Relaxed structures: CdLu on amorphous Al2O3

The learned potential PET-MAD made the oxide and the electrode by melting and quenching. DFT then relaxed the atoms toward forces of 0.1 eV/Å.

A periodic stack of oxide and electrode (Al58Cd24Lu23O87), relaxed in r2SCAN:
192
Lattice="10.5 0 0 0 10.5 0 0 0 27.0114" pbc="T T T"
O 6.187 3.687 0.093
O 8.942 4.444 0.104
Al 5.613 2.029 0.333
O 3.864 1.534 0.379
O 6.356 6.175 0.437
Al 2.834 5.9 0.462
Al 0.197 0.68 0.569
Al 3.38 10.282 0.647
O 1.556 9.989 0.736
Al 2.578 2.645 0.865
O 0.953 6.122 0.955
Al 0.992 8.014 0.984
Al 7.399 4.861 1.165
Al 5.623 7.735 1.174
O 3.122 4.244 1.311
Al 10.063 5.153 1.349
O 9.601 8.381 1.38
O 4.786 9.533 1.463
O 4.04 6.829 1.598
O 6.033 1.591 1.982
O 10.076 1.363 2.09
O 8.646 5.903 2.131
O 2.265 2.224 2.544
O 0.216 4.098 2.583
O 1.756 8.081 2.631
O 7.768 10.127 2.569
Al 5.977 10.351 2.56
O 6.497 7.918 2.732
O 7.074 4.195 2.796
Al 8.393 8.462 2.879
Al 3.15 7.021 3.114
Al 0.616 2.433 3.185
Al 6.325 2.708 3.319
Al 3.079 3.756 3.262
Al 9.002 0.705 3.39
O 2.553 5.447 3.606
Al 8.053 5.56 3.854
O 9.755 9.569 3.941
O 4.652 3.078 4.037
Al 0.668 8.453 3.955
Al 0.704 5.082 4.119
O 5.305 10.348 4.109
O 7.732 1.848 4.152
O 8.413 7.378 4.293
Al 5.924 7.565 4.433
O 4.083 7.754 4.466
O 0.055 1.407 4.578
O 1.538 3.499 4.6
O 9.474 4.837 4.749
O 0.623 6.831 4.69
O 6.422 5.877 4.794
O 1.537 9.346 5.17
Al 3.066 8.635 5.737
O 6.613 8.674 5.742
Al 4.56 2.676 5.84
Al 5.554 10.222 5.791
Al 10.333 10.284 5.814
Al 1.133 2.308 5.918
Al 7.667 1.955 5.961
Al 8.223 7.786 6.08
O 5.915 1.472 6.192
O 2.97 2.02 6.269
O 8.823 0.73 6.523
O 7.691 3.672 6.451
Al 6.548 5.17 6.545
Al 0.62 7.217 6.472
O 9.845 8.535 6.459
O 3.945 9.92 6.54
O 4.93 4.243 6.553
Al 9.321 4.658 6.563
O 8.123 6.14 6.741
O 2.389 7.327 6.71
O 0.946 0.706 6.945
O 10.377 3.164 6.868
O 0.164 5.758 7.315
Al 2.788 0.64 7.527
Lu 3.582 5.657 7.463
Lu 9.912 1.653 8.374
Cd 5.95 7.219 8.792
Cd 2.594 2.875 9.415
Lu 0.665 5.34 9.372
Cd 7.805 9.526 9.552
Cd 3.175 7.476 10.018
Cd 8.463 3.94 10.109
Lu 5.236 4.361 10.093
Lu 2.153 0.074 10.577
Cd 0.166 8.266 10.743
Cd 6.758 1.662 10.774
Lu 7.998 6.859 11.123
Lu 5.408 9.421 11.527
Lu 0.396 2.761 11.588
Cd 2.711 4.959 11.893
Cd 5.179 6.491 12.111
Lu 9.016 0.068 12.164
Lu 4.007 2.144 12.431
Cd 10.346 5.628 12.638
Lu 2.417 8.001 12.833
Lu 7.127 3.921 12.899
Cd 6.559 0.916 13.848
Cd 9.967 8.238 13.805
Lu 1.378 0.532 14.075
Cd 7.092 8.097 14.071
Cd 1.621 3.558 14.25
Cd 9.409 2.454 14.463
Lu 4.942 5.878 14.92
Lu 4.503 9.445 14.971
Cd 1.602 6.375 15.147
Cd 4.213 2.266 15.429
Lu 8.703 5.665 15.376
Lu 8.541 10.341 15.979
Lu 7.095 2.796 16.321
Cd 0.738 8.902 16.287
Cd 2.622 4.309 16.814
Cd 2.621 0.482 17.158
Lu 10.487 2.705 17.522
Cd 5.492 0.163 17.622
Lu 3.208 7.693 17.592
Lu 6.711 7.709 17.579
Cd 5.283 5.1 17.671
Cd 0.257 6.14 17.788
Cd 8.291 4.61 18.467
Lu 4.008 2.755 18.981
Lu 7.309 1.403 19.693
O 0.314 2.418 19.654
O 3.478 8.348 19.706
O 6.605 7.635 19.756
O 8.85 0.035 20.241
Al 6.282 4.782 20.2
O 2.758 4.114 20.261
Al 0.449 6.335 20.417
O 5.69 2.966 20.547
Al 4.976 7.746 20.495
Al 10.316 1.022 20.624
O 0.663 9.913 20.555
O 9.529 7.383 20.721
Al 2.151 8.991 20.729
Al 1.203 3.433 20.828
O 4.817 5.957 20.894
Al 7.784 7.117 21.003
Al 9.501 9.136 21.233
O 1.686 7.354 21.368
Al 3.691 4.805 21.552
O 0.363 4.856 21.663
O 1.923 2.252 21.843
O 7.192 5.598 21.764
O 5.23 8.932 21.775
O 6.824 0.863 21.858
O 7.894 8.573 22.032
O 9.7 1.732 22.124
Al 5.603 2.201 22.228
O 2.541 9.785 22.305
O 4.353 3.535 22.676
Al 6.805 9.739 22.741
O 10.229 9.302 22.897
O 4.393 1.005 22.968
Al 8.245 1.689 23.044
O 7.022 3.027 23.021
Al 2.177 7.03 23.024
Al 4.196 9.593 23.035
O 2.974 5.488 23.053
Al 3.007 2.093 23.167
Al 7.118 4.759 23.319
Al 10.424 5.095 23.384
Al 1.158 10.248 23.355
O 0.571 6.708 23.775
O 3.354 8.033 23.901
O 7.948 0.172 23.986
O 8.726 5.008 24.047
O 1.614 1.214 24.149
O 5.674 9.463 24.127
Al 3.943 4.593 24.283
Al 10.261 8.217 24.331
O 5.774 5.009 24.5
O 3.011 3.14 24.721
O 0.374 3.991 24.76
O 1.182 9.196 24.846
O 8.719 2.361 24.989
Al 1.392 2.607 25.168
Al 9.197 3.956 25.443
Al 2.705 8.565 25.439
Al 8.093 0.872 25.587
O 9.157 7.928 25.57
Al 5.703 9.738 25.836
O 3.813 5.397 25.993
O 3.912 9.697 26.048
O 6.402 0.873 26.232
Al 5.549 5.146 26.273
O 9.214 0.056 26.709
O 2.312 7.586 26.787
O 1.135 2.142 26.878
O 6.755 8.744 26.932
Al 8.6 8.795 26.921

A periodic stack of oxide and electrode (Al58Cd24Lu23O87), relaxed in r2SCAN:
192
Lattice="10.5 0 0 0 10.5 0 0 0 27.0757" pbc="T T T"
O 5.007 2.491 0.026
O 0.027 7.419 0.159
Al 6.139 8.727 0.211
O 7.228 4.137 0.304
O 6.251 10.444 0.298
Al 5.519 4.175 0.453
O 0.641 1.784 0.706
O 7.85 8.249 0.675
Al 0.891 3.554 0.925
Al 2.774 5.465 0.894
Al 6.019 1.399 1.123
O 4.712 8.293 1.109
O 0.713 9.692 1.196
Al 8.213 3.674 1.641
O 2.537 3.835 1.717
O 9.977 4.081 1.916
O 1.974 6.692 1.903
Al 0.611 7.955 1.862
O 7.606 1.933 1.968
Al 0.932 0.695 2.121
O 5.2 4.222 2.26
Al 7.992 7.987 2.402
O 4.862 1.553 2.485
Al 3.812 3.053 2.676
O 9.526 7.148 2.67
O 6.488 7.154 2.84
Al 4.831 7.889 2.771
O 2.397 1.106 2.93
O 7.874 4.842 2.945
Al 8.267 0.825 3.203
O 10.047 0.771 3.22
Al 6.193 5.396 3.203
Al 9.633 5.399 3.34
O 7.821 9.548 3.336
Al 3.898 0.421 3.466
O 4.066 6.472 3.526
O 1.275 8.321 3.626
Al 2.223 6.696 3.684
O 4.36 9.242 3.807
O 0.776 5.604 4.132
O 3.399 3.333 4.402
O 8.258 1.385 4.928
O 6.043 5.435 4.946
Al 10.142 0.941 5.03
O 4.409 0.842 5.098
O 0.242 2.63 5.133
Al 0.659 8.98 5.129
Al 7.852 9.215 5.147
O 9.064 5.088 5.235
Al 1.876 3.277 5.376
O 1.248 0.137 5.529
Al 4.36 6.146 5.516
O 2.618 6.547 5.454
O 9.527 9.726 5.489
O 7.855 7.566 5.735
Al 4.678 9.515 5.668
Al 4.37 2.466 5.758
Al 7.559 5.859 5.79
Al 1.009 6.16 5.941
O 6.426 9.765 5.965
Al 9.864 3.809 6.157
O 4.899 7.702 6.162
O 6.007 2.835 6.349
O 0.406 7.744 6.366
Al 7.474 1.746 6.58
O 2.744 2.304 6.621
O 1.053 4.477 6.557
O 4.159 4.707 6.696
O 3.425 9.751 6.937
Al 2.175 0.538 7.082
O 8.691 3.041 7.143
Al 5.704 4.267 7.534
O 6.93 5.655 7.454
Lu 6.488 8.01 7.532
Lu 10.12 9.118 7.963
Lu 2.696 3.974 8.421
Cd 7.274 0.141 8.811
Lu 3.104 8.821 8.901
Lu 8.827 2.647 9.276
Cd 4.447 1.047 9.417
Cd 1.212 1.091 9.573
Cd 1.016 6.565 9.717
Lu 7.34 5.677 9.8
Cd 5.387 3.587 9.94
Cd 8.938 8.034 10.428
Cd 0.542 4.038 10.731
Lu 6.028 8.839 10.884
Cd 9.3 0.287 11.005
Lu 3.859 6.138 11.191
Cd 3.119 3.014 11.47
Cd 3.357 10.446 11.754
Lu 6.383 1.446 11.864
Lu 1.097 8.435 12.185
Cd 8.905 3.133 12.509
Cd 6.188 4.411 12.624
Lu 8.954 6.215 12.832
Lu 0.817 1.465 13.039
Cd 6.015 7.114 13.333
Lu 8.334 9.49 13.512
Lu 1.568 4.919 13.55
Cd 3.956 2.274 14.009
Lu 5.043 9.819 14.278
Cd 3.226 7.304 14.399
Cd 7.044 2.006 14.725
Cd 1.965 9.96 14.907
Lu 0.082 7.525 15.313
Lu 9.467 4.222 15.532
Lu 4.782 4.802 15.49
Cd 1.646 2.661 15.901
Lu 7.379 7.48 16.004
Lu 9.665 0.641 16.226
Cd 2.004 5.544 16.649
Cd 3.881 0.954 16.757
Cd 6.674 10.416 16.782
Cd 7.449 2.761 17.419
Lu 4.32 7.727 17.459
Cd 9.521 6.371 17.998
Cd 6.465 5.498 18.082
Lu 0.44 3.816 18.802
Lu 7.555 8.736 19.116
O 3.885 7.783 19.69
Al 7.777 3.841 19.91
O 9.357 3.016 20.06
O 1.996 4.951 20.067
Al 2.53 6.655 20.193
O 5.96 9.925 20.214
O 1.153 7.714 20.413
O 1.265 2.37 20.719
Al 9.429 6.531 20.69
Al 4.466 9.12 20.746
O 2.989 10.202 20.814
O 6.576 2.705 21.003
O 7.989 5.341 20.984
O 8.7 8.244 20.965
Al 1.453 9.28 21.042
O 0.183 10.486 20.955
Al 6.63 0.861 21.072
Al 9.994 1.75 21.119
O 8.351 0.65 21.183
O 3.661 2.699 21.229
Al 2.2 3.8 21.326
Al 2.545 1.293 21.458
Al 5.151 3.444 21.719
Al 9.228 9.723 21.724
O 5.313 5.193 21.83
O 2.853 6.553 22.057
Al 7.041 5.44 22.432
O 10.199 6.266 22.351
O 4.707 8.54 22.424
O 5.803 0.602 22.63
O 10.034 2.361 22.78
Al 4.555 6.681 22.76
Al 1.268 7.067 22.812
O 1.317 8.851 22.773
O 1.918 1.055 23.087
O 2.135 3.9 23.081
O 6.419 6.824 23.289
O 9.534 9.999 23.438
O 5.097 3.236 23.542
O 8.131 4.654 23.6
Al 5.187 9.699 23.845
Al 8.919 3.068 23.935
Al 0.834 10.269 23.879
Al 5.973 1.757 23.977
Al 9.746 5.639 24.049
Al 1.095 2.601 24.064
Al 3.56 4.065 24.188
O 7.739 1.732 24.423
O 4.08 5.799 24.353
O 6.971 9.375 24.435
O 0.854 6.469 24.475
Al 8.397 0.005 24.708
O 10.277 3.959 24.685
Al 7.12 7.588 24.663
O 4.865 0.763 24.887
O 4.184 8.674 24.994
O 0.402 1.236 25.054
O 8.772 7.131 25.08
O 2.834 2.861 25.265
O 1.226 9.377 25.397
Al 4.351 6.84 25.83
Al 2.839 9.129 26.046
Al 3.789 1.571 26.057
O 6.061 7.364 26.052
Al 1.132 6.557 26.174
O 9.271 9.969 26.163
O 2.708 7.324 26.471
Al 9.16 8.223 26.524
Al 0.61 0.247 26.558
O 2.813 0.278 26.723
O 1.367 4.971 26.945
O 4.323 5.4 27.055

A periodic stack of oxide and electrode (Al58Cd24Lu23O87), relaxed in r2SCAN:
192
Lattice="10.5 0 0 0 10.5 0 0 0 26.8216" pbc="T T T"
Al 3.695 1.163 0.076
O 0.627 9.546 0.244
Al 9.252 9.702 0.167
O 5.49 7.256 0.447
O 4.693 10.203 0.533
Al 9.188 5.271 0.652
Al 2.175 5.548 0.821
Al 4.118 8.447 0.765
O 8.622 3.554 0.881
O 9.4 0.832 0.956
O 6.67 1.75 0.996
Al 5.326 3.058 1.028
Al 6.36 10.479 1.033
O 0.393 5.136 1.107
Al 0.699 0.676 1.193
O 2.763 7.169 1.3
O 7.973 6.287 1.381
O 9.322 8.54 1.529
Al 6.199 6.029 1.602
Al 8.308 2.028 1.786
O 4.102 1.915 1.89
O 5.219 4.598 2.024
O 0.75 2.147 2.298
O 2.464 4.506 2.26
Al 0.762 3.916 2.51
Al 7.92 7.916 2.476
O 6.756 9.475 2.479
O 4.007 8.907 2.615
O 0.905 10.171 2.768
Al 0.045 8.593 2.884
Al 2.972 7.557 3.016
O 6.48 6.99 3.088
O 7.842 1.869 3.425
Al 3.805 4.737 3.419
Al 4.024 1.806 3.628
O 1.308 7.448 3.576
Al 5.372 9.444 3.628
Al 0.869 1.154 3.812
O 4.065 6.439 3.808
O 9.137 8.008 3.831
O 10.245 4.032 3.875
O 5.272 0.65 4.145
O 4.48 3.367 4.334
O 2.411 1.83 4.451
Al 6.908 1.293 4.743
Al 5.742 6.808 4.668
O 2.306 4.869 4.868
O 10.196 0.862 4.967
O 5.36 8.496 5.105
Al 1.489 6.432 5.177
Al 9.192 7.415 5.486
Al 2.319 3.27 5.634
Al 9.97 4.21 5.58
O 5.797 5.314 5.571
O 10.304 6.023 5.658
O 7.488 7.064 5.732
O 7.542 10.379 5.676
O 6.48 2.416 6.052
Al 5.207 3.706 6.061
Al 9.276 10.46 6.059
O 2.056 7.687 6.184
O 9.956 8.819 6.257
O 0.708 3.077 6.412
O 8.448 4.181 6.521
O 3.629 3.295 6.81
Al 7.211 5.58 6.791
Lu 6.35 9.065 6.965
Al 1.069 8.738 7.136
O 1.525 10.492 7.34
O 9.45 0.857 7.577
Al 0.606 1.592 7.616
Al 7.436 2.958 7.57
O 6.138 4.284 7.741
Cd 8.198 7.425 8.766
Lu 3.392 3.224 8.948
Cd 5.507 0.876 9.006
Lu 2.605 10.278 9.227
Lu 8.721 0.075 9.484
Cd 3.175 6.442 9.533
Lu 6.097 5.475 9.607
Cd 0.592 7.724 9.65
Lu 9.704 4.734 10.034
Cd 0.924 2.221 10.279
Cd 7.49 2.603 10.367
Lu 5.745 9.168 10.934
Cd 4.931 3.394 11.551
Lu 8.785 7.524 11.609
Cd 0.478 10.187 11.678
Lu 2.188 4.64 11.817
Lu 2.587 8.189 12.081
Cd 7.432 4.799 12.308
Lu 3.148 1.121 12.445
Cd 5.085 6.577 12.46
Cd 8.176 10.094 12.721
Lu 9.867 2.302 12.926
Cd 6.701 1.899 13.239
Cd 10.129 5.511 13.354
Lu 0.018 8.629 14.37
Lu 4.957 4.287 14.512
Lu 7.446 7.137 14.615
Lu 4.446 8.824 14.591
Cd 1.657 3.561 14.658
Cd 2.541 6.312 14.666
Cd 7.991 3.957 15.05
Cd 4.765 1.298 15.283
Lu 1.89 0.637 15.461
Lu 7.849 0.155 15.64
Cd 10.01 2.271 16.239
Lu 10.36 5.693 16.419
Cd 1.989 8.289 16.789
Cd 6.144 8.517 17.036
Cd 4.38 6.23 17.104
Cd 6.426 2.675 17.215
Cd 8.964 8.319 17.221
Lu 3.346 3.281 17.345
Lu 7.241 5.536 17.927
Cd 3.969 10.45 17.899
O 9.274 4.711 18.009
Lu 0.691 0.253 18.653
Lu 6.969 0.267 19.003
O 3.079 3.746 19.426
Al 9.958 7.266 19.407
Al 9.943 4.265 19.527
Al 4.418 4.971 19.775
O 0.427 2.817 19.922
O 0.338 8.812 19.887
O 9.376 0.593 19.973
O 0.38 5.714 19.994
O 7.141 5.682 20.096
O 1.968 0.808 20.327
Al 2.237 2.607 20.531
O 8.631 3.564 20.607
O 8.772 7.736 20.82
Al 9.166 9.497 20.828
Al 3.643 0.208 20.945
Al 9.591 2.083 20.856
O 3.499 6.186 20.897
O 7.413 10.029 20.989
O 5.352 4.19 21.143
Al 1.801 5.635 21.129
O 2.944 8.973 21.153
Al 7.308 6.905 21.332
Al 7.157 4.304 21.359
Al 1.239 8.693 21.4
O 3.679 1.973 21.591
O 1.86 3.931 21.763
Al 4.01 7.674 21.833
O 5.869 7.91 21.805
O 1.208 7.04 22.076
O 10.36 9.591 22.212
Al 6.241 9.676 22.227
Al 4.951 2.934 22.323
O 6.712 2.673 22.543
O 9.448 1.951 22.618
O 7.599 5.639 22.625
O 4.623 10.197 22.603
Al 7.831 1.635 23.407
Al 2.421 3.725 23.428
O 3.518 7.876 23.539
O 10.084 4.851 23.632
O 7.276 10.448 23.571
Al 0.695 6.307 23.701
O 4.137 3.498 23.824
O 2.252 5.411 23.759
O 9.763 7.383 23.757
Al 10.041 3.119 23.881
Al 10.193 9.098 23.873
Al 8.554 6.108 24.143
O 1.251 2.512 24.199
Al 4.085 9.479 24.279
O 1.236 9.824 24.499
O 8.503 2.591 24.811
O 4.877 5.973 24.81
Al 3.12 6.574 24.853
O 7.506 7.392 24.912
O 5.636 8.907 24.888
O 3.527 0.525 25.023
Al 1.835 0.969 24.988
Al 7.403 9.275 25.006
O 9.185 9.623 25.161
O 1.317 7.097 25.252
Al 4.55 4.272 25.494
Al 5.862 7.222 25.481
O 8.697 5.176 25.745
Al 1.574 8.696 25.902
O 3.321 8.452 25.961
Al 7.825 3.649 26.078
O 3.081 5.18 26.216
O 4.288 2.737 26.417
O 6.192 4.167 26.414
O 7.432 9.725 26.733
O 1.882 1.237 26.779
